Relaxed surfaces of In3S4 (Fd-3m)

Miller indices refer to the conventional cell with roughly a = 11.0 Å. A slab's termination, or an adsorbate's site, needn't be the most stable one. Unless it was free, the lattice is the bulk crystal's, which may come from another functional.

A (111) slab (12 In and 16 S atoms), relaxed in r2SCAN+rVV10 with the first 11 atoms held:
28
Lattice="7.7773 0 0 -3.8886 6.7353 0 0 0 26.2465" pbc="T T F"
S 1.944 3.368 11.778
S 4.015 0.073 11.881
S 7.651 0.073 11.881
S 5.833 3.222 11.881
In -1.944 5.613 12.726
In 5.833 1.123 13.52
In 1.944 3.368 14.314
S -0.126 2.172 15.159
S 4.015 2.172 15.159
S 1.944 5.758 15.159
S -1.944 5.613 15.262
In 1.944 3.368 7.029
In -1.944 5.613 7.431
S 1.944 1.219 8.918
S 0.083 4.442 8.918
S 3.805 4.442 8.918
S 5.833 1.123 9.003
In 0.006 2.248 10.207
In 3.883 2.248 10.207
In 1.944 5.606 10.207
In 3.9 0.007 16.781
In 7.766 0.007 16.781
In 5.833 3.354 16.781
In 1.944 3.368 17.872
S 5.833 1.123 18.038
S 1.944 0.972 18.207
S -0.131 4.566 18.207
S 4.019 4.566 18.207

A (111) slab (24 In and 32 S atoms), relaxed in r2SCAN+rVV10:
56
Lattice="7.7773 0 0 0 13.4706 0 0 0 27.0402" pbc="T T F"
In 5.833 3.541 7.017
In 1.944 5.604 7.404
S 0.144 11.16 8.807
S 3.745 11.16 8.807
S 1.944 7.933 8.861
S 5.833 1.229 8.969
S 3.989 4.402 8.98
S 7.677 4.402 8.98
S 5.833 7.826 8.971
S 1.944 1.12 9.112
In 5.833 12.283 9.147
In 0.041 8.894 10.127
In 3.848 8.894 10.127
In 5.833 5.599 10.27
In 1.944 12.343 10.279
In 0.034 2.285 10.365
In 3.854 2.285 10.365
S 1.944 10.104 11.697
S 5.833 10.007 11.837
S 5.833 3.338 11.857
S 4.024 6.828 11.902
S 7.642 6.828 11.902
S 0.097 0.024 11.968
S 3.791 0.024 11.968
S 1.944 3.217 12.005
In 1.944 5.655 12.701
In 5.833 12.293 12.892
In 5.833 7.922 13.459
In 1.944 1.058 13.581
In 1.944 10.158 14.148
In 5.833 3.325 14.339
S 5.833 5.763 15.035
S 0.136 2.152 15.139
S 3.753 2.152 15.139
S 3.986 8.956 15.072
S 7.68 8.956 15.072
S 1.944 5.643 15.183
S 1.944 12.444 15.203
S 5.833 12.347 15.343
In 3.923 6.695 16.675
In 7.743 6.695 16.675
In 1.944 3.381 16.77
In 5.833 10.108 16.762
In 3.93 0.086 16.913
In 7.736 0.086 16.913
S 5.833 7.861 17.928
In 1.944 10.169 17.893
S 1.944 1.155 18.069
S 0.1 4.579 18.06
S 3.788 4.579 18.06
S 1.944 7.751 18.071
S 5.833 1.047 18.179
S 4.032 11.291 18.233
S 7.634 11.291 18.233
In 5.833 3.376 19.636
In 1.944 5.439 20.023

A (311) slab (48 In and 64 S atoms), relaxed in r2SCAN+rVV10:
112
Lattice="13.4706 0 0 4.4902 14.8923 0 0 0 27.605" pbc="T T F"
In 7.802 7.8 7.055
In 12.079 2.401 7.771
In 14.295 9.963 7.784
S 1.453 1.594 7.928
S 7.929 1.603 7.935
S 3.691 9.046 7.921
S 11.366 12.864 7.926
S 9.083 5.546 8.068
S 10.115 8.971 8.069
S 2.378 5.349 8.27
S 4.639 12.846 8.258
In 3.156 2.998 9.083
In 4.258 6.913 9.075
In 5.342 10.508 9.074
In 6.581 14.374 9.081
In 12.954 14.371 9.105
In 7.959 3.645 9.206
In 10.909 6.862 9.216
In 10.223 11.176 9.207
S 4.358 0.715 9.544
S 5.47 4.454 9.582
S 6.53 8.186 9.641
S 7.707 11.884 9.585
S 10.99 0.561 9.769
S 12.243 4.602 9.794
S 13.273 7.993 9.792
S 14.481 12.085 9.771
In 16.669 13.274 10.332
In 14.448 5.777 10.369
S 2.24 3.58 11.422
S 3.238 6.935 11.428
S 4.472 11.058 11.42
S 5.487 14.391 11.412
S 9.057 3.37 11.533
S 11.299 10.8 11.528
S 12.378 14.543 11.593
In 5.467 0.382 11.695
S 10.182 7.082 11.656
In 7.77 7.813 11.736
In 4.567 4.706 12.041
In 6.801 12.176 12.043
In 10.15 1.017 12.116
In 13.512 12.159 12.112
In 11.289 4.69 12.166
In 12.425 8.462 12.161
In 1.086 1.697 12.586
In 3.312 9.162 12.555
S 13.398 6.11 12.904
S 15.622 13.571 12.876
S 6.644 5.962 13.04
S 7.85 9.981 13.035
S 8.882 13.425 13.048
S 12.184 2.403 13.066
S 5.598 2.513 13.052
S 14.424 9.881 13.064
In 7.856 3.712 13.807
In 10.105 11.181 13.798
S 3.536 5.012 14.541
S 5.777 12.49 14.539
S 9.079 1.467 14.557
S 10.111 4.911 14.57
S 11.317 8.931 14.565
S 12.363 12.379 14.553
S 2.339 1.321 14.729
S 4.563 8.782 14.701
In 16.875 13.195 15.019
In 14.648 5.73 15.05
In 5.536 6.431 15.444
In 6.672 10.202 15.439
In 4.449 2.733 15.493
In 7.811 13.875 15.489
In 11.16 2.716 15.562
In 13.394 10.186 15.564
In 10.191 7.08 15.869
S 7.778 7.81 15.949
In 12.494 14.511 15.91
S 5.582 0.35 16.012
S 6.662 4.092 16.077
S 8.904 11.523 16.072
S 12.473 0.501 16.193
S 13.489 3.835 16.185
S 14.723 7.957 16.177
S 15.721 11.312 16.183
In 3.513 9.115 17.236
In 1.292 1.619 17.273
S 3.48 2.807 17.834
S 4.688 6.899 17.813
S 5.718 10.29 17.811
S 6.971 14.331 17.836
S 10.253 3.008 18.02
S 11.431 6.706 17.964
S 12.491 10.439 18.023
S 13.603 14.178 18.061
In 7.738 3.716 18.398
In 7.052 8.031 18.389
In 10.002 11.247 18.399
In 5.007 0.521 18.5
In 11.379 0.519 18.524
In 12.619 4.384 18.531
In 13.703 7.98 18.53
In 14.805 11.895 18.522
S 13.322 2.047 19.347
S 15.583 9.543 19.335
S 7.846 5.922 19.536
S 8.878 9.346 19.537
S 6.595 2.028 19.679
S 14.27 5.846 19.683
S 10.032 13.29 19.67
S 16.508 13.299 19.677
In 3.666 4.929 19.821
In 5.882 12.491 19.834
In 10.159 7.093 20.55

A (210) slab (30 In and 40 S atoms), relaxed in r2SCAN+rVV10 with the first 23 atoms held:
70
Lattice="10.9987 0 0 -5.4994 12.2969 0 0 0 26.5572" pbc="T T F"
S 0.089 2.499 11.019
In 4.125 6.763 11.514
S 0.089 11.027 12.009
In 0 4.919 12.129
S 8.338 5.038 12.089
In 2.75 11.067 12.129
S 2.66 4.799 12.169
S 5.41 11.107 12.248
In 6.874 3.074 12.744
S -0.089 7.338 13.239
S 2.66 1.349 13.318
S 8.338 1.11 13.398
In 0 1.23 13.358
In -2.75 7.378 13.358
S 5.589 7.418 13.478
In -1.375 11.682 13.973
S 0.089 3.649 14.468
S 2.839 9.957 14.548
In 2.75 3.689 14.588
S -2.839 9.718 14.628
In 5.499 9.838 14.588
S 5.41 3.729 14.708
In 1.375 7.993 15.203
In 2.779 1.204 6.963
S 3.23 7.791 7.136
In 1.357 5.611 7.34
S -3.083 7.383 7.297
S 5.528 1.169 7.433
In 5.606 7.731 7.822
In 9.893 1.686 8.426
S 8.018 3.723 8.517
S 5.388 10.144 8.474
S 3.061 3.624 8.589
S 0.191 9.711 8.585
In 5.601 3.316 8.749
In 2.782 9.675 8.721
In -2.666 6.056 9.344
In 0.039 12.092 9.498
S 2.89 0.057 9.697
S 5.608 6.019 9.746
S 2.645 12.059 9.782
S -0.129 6.193 9.882
In -4.078 10.485 10.341
In 2.661 2.425 10.807
In -0.117 8.607 10.83
S 5.346 2.22 11.034
S -2.717 8.469 10.998
S 2.612 8.637 11.073
S 2.903 6.104 15.616
S 5.422 12.234 15.593
S 5.647 0.136 15.738
In 5.587 6.138 15.939
S -2.756 6.268 15.867
In 8.418 0.112 15.989
In -1.213 4.219 16.594
S 2.788 2.461 16.775
S 5.716 8.544 16.843
In -2.584 8.668 16.961
S 8.119 2.453 17.082
S 0.045 8.575 17.121
In 5.44 2.53 17.197
In 2.536 4.742 17.783
In 0.022 11.165 17.977
S 5.036 4.938 18.17
S 2.55 11.139 18.154
S 0.217 4.987 18.439
In 3.13 8.567 18.436
S -2.273 10.383 18.678
In 2.4 0.747 19.22
S 5.153 1.077 19.194
